Relaxed crystal structures

SrCa2UN4 (Fmm2), relaxed in r2SCAN:
{"group": "Fmm2", "cell": {"a": 7.196, "b": 9.787, "c": 7.14}, "sites": [["Sr", "4a", 0, 0, 0], ["Ca", "8b", 0.25, 0.25, 0.2441], ["U", "4a", 0, 0, 0.5068], ["N", "8c", 0, 0.2048, 0.4923], ["N", "8d", 0.2234, 0, 0.7214]]}

CaMg2GaN3 (P63/mmc), relaxed in r2SCAN:
{"group": "P6_3/mmc", "cell": {"a": 3.424, "c": 17.326}, "sites": [["Ca", "2a", 0, 0, 0], ["Mg", "4f", "2/3", "1/3", 0.1279], ["Ga", "2c", "1/3", "2/3", 0.25], ["N", "4f", "1/3", "2/3", 0.0934], ["N", "2d", "2/3", "1/3", 0.25]]}

CaMg2GaN3 (P63mc), relaxed in r2SCAN:
{"group": "P6_3mc", "cell": {"a": 3.431, "c": 17.307}, "sites": [["Ca", "2a", 0, 0, 0], ["N", "2b", "1/3", "2/3", 0.1015], ["Ga", "2b", "2/3", "1/3", 0.1416], ["N", "2b", "2/3", "1/3", 0.2512], ["Mg", "2b", "1/3", "2/3", 0.2597], ["Mg", "2b", "2/3", "1/3", 0.3731], ["N", "2b", "1/3", "2/3", 0.4157]]}

Li3CaMg2N3 (P63/mmc), relaxed in r2SCAN:
{"group": "P6_3/mmc", "cell": {"a": 3.515, "c": 18.44}, "sites": [["Ca", "2a", 0, 0, 0], ["Mg", "4f", "2/3", "1/3", 0.1199], ["Li", "4f", "1/3", "2/3", 0.1949], ["Li", "2b", 0, 0, 0.25], ["N", "4f", "1/3", "2/3", 0.0872], ["N", "2d", "2/3", "1/3", 0.25]]}

Li5Ca2Zr3N7 (R3m), relaxed in r2SCAN:
{"group": "R3m", "cell": {"a": 3.318, "c": 59.449}, "sites": [["Zr", "3a", 0, 0, 0], ["N", "3a", 0, 0, 0.6869], ["Ca", "3a", 0, 0, 0.3804], ["N", "3a", 0, 0, 0.0739], ["Zr", "3a", 0, 0, 0.7608], ["N", "3a", 0, 0, 0.4475], ["Li", "3a", 0, 0, 0.1293], ["Li", "3a", 0, 0, 0.4822], ["N", "3a", 0, 0, 0.1663], ["Li", "3a", 0, 0, 0.833], ["Li", "3a", 0, 0, 0.5172], ["Li", "3a", 0, 0, 0.2034], ["N", "3a", 0, 0, 0.5519], ["Zr", "3a", 0, 0, 0.9052], ["N", "3a", 0, 0, 0.2588], ["Ca", "3a", 0, 0, 0.6193], ["N", "3a", 0, 0, 0.3132]]}

LiCaN (R-3m), relaxed in r2SCAN:
{"group": "R-3m", "cell": {"a": 3.545, "c": 22.12}, "sites": [["N", "3a", 0, 0, 0], ["N", "3b", 0, 0, 0.5], ["Ca", "6c", 0, 0, 0.2225], ["Li", "6c", 0, 0, 0.35]]}

Li3CaMg2N3 (R3m), relaxed in r2SCAN:
{"group": "R3m", "cell": {"a": 3.554, "c": 57.847}, "sites": [["N", "3a", 0, 0, 0], ["Mg", "3a", 0, 0, 0.3362], ["Ca", "3a", 0, 0, 0.0457], ["N", "3a", 0, 0, 0.3972], ["Li", "3a", 0, 0, 0.7427], ["Mg", "3a", 0, 0, 0.4337], ["N", "3a", 0, 0, 0.7799], ["Li", "3a", 0, 0, 0.1249], ["Mg", "3a", 0, 0, 0.8164], ["N", "3a", 0, 0, 0.1624], ["Li", "3a", 0, 0, 0.5082], ["Li", "3a", 0, 0, 0.1953], ["N", "3a", 0, 0, 0.5521], ["Li", "3a", 0, 0, 0.8819], ["Li", "3a", 0, 0, 0.2323], ["Mg", "3a", 0, 0, 0.589], ["N", "3a", 0, 0, 0.2695], ["Ca", "3a", 0, 0, 0.9596]]}

Li5Ca2Zr3N7 (R3m), relaxed in PBEsol:
{"group": "R3m", "cell": {"a": 3.298, "c": 59.168}, "sites": [["Zr", "3a", 0, 0, 0], ["N", "3a", 0, 0, 0.6869], ["Ca", "3a", 0, 0, 0.3802], ["N", "3a", 0, 0, 0.0736], ["Zr", "3a", 0, 0, 0.7605], ["N", "3a", 0, 0, 0.4472], ["Li", "3a", 0, 0, 0.1289], ["Li", "3a", 0, 0, 0.482], ["N", "3a", 0, 0, 0.1664], ["Li", "3a", 0, 0, 0.833], ["Li", "3a", 0, 0, 0.5174], ["Li", "3a", 0, 0, 0.2039], ["N", "3a", 0, 0, 0.5522], ["Zr", "3a", 0, 0, 0.9056], ["N", "3a", 0, 0, 0.2591], ["Ca", "3a", 0, 0, 0.6195], ["N", "3a", 0, 0, 0.3132]]}

Li3Ca2ZnN3 (P-6m2), relaxed in r2SCAN:
{"group": "P-6m2", "cell": {"a": 3.98, "c": 9.553}, "sites": [["Zn", "1a", 0, 0, 0], ["N", "2g", 0, 0, 0.1894], ["Ca", "2h", "1/3", "2/3", 0.2294], ["Li", "2g", 0, 0, 0.3874], ["N", "1d", "1/3", "2/3", 0.5], ["Li", "1f", "2/3", "1/3", 0.5]]}

Li5Ca2Zr3N7 (R3m), relaxed in r2SCAN:
{"group": "R3m", "cell": {"a": 3.33, "c": 61.607}, "sites": [["Zr", "3a", 0, 0, 0], ["N", "3a", 0, 0, 0.352], ["Ca", "3a", 0, 0, 0.7124], ["N", "3a", 0, 0, 0.0704], ["Zr", "3a", 0, 0, 0.4241], ["N", "3a", 0, 0, 0.7759], ["Li", "3a", 0, 0, 0.1248], ["Li", "3a", 0, 0, 0.8118], ["N", "3a", 0, 0, 0.1581], ["Zr", "3a", 0, 0, 0.5116], ["N", "3a", 0, 0, 0.8635], ["Li", "3a", 0, 0, 0.2125], ["Li", "3a", 0, 0, 0.8991], ["N", "3a", 0, 0, 0.2456], ["Ca", "3a", 0, 0, 0.5966], ["Li", "3a", 0, 0, 0.301], ["N", "3a", 0, 0, 0.6464]]}
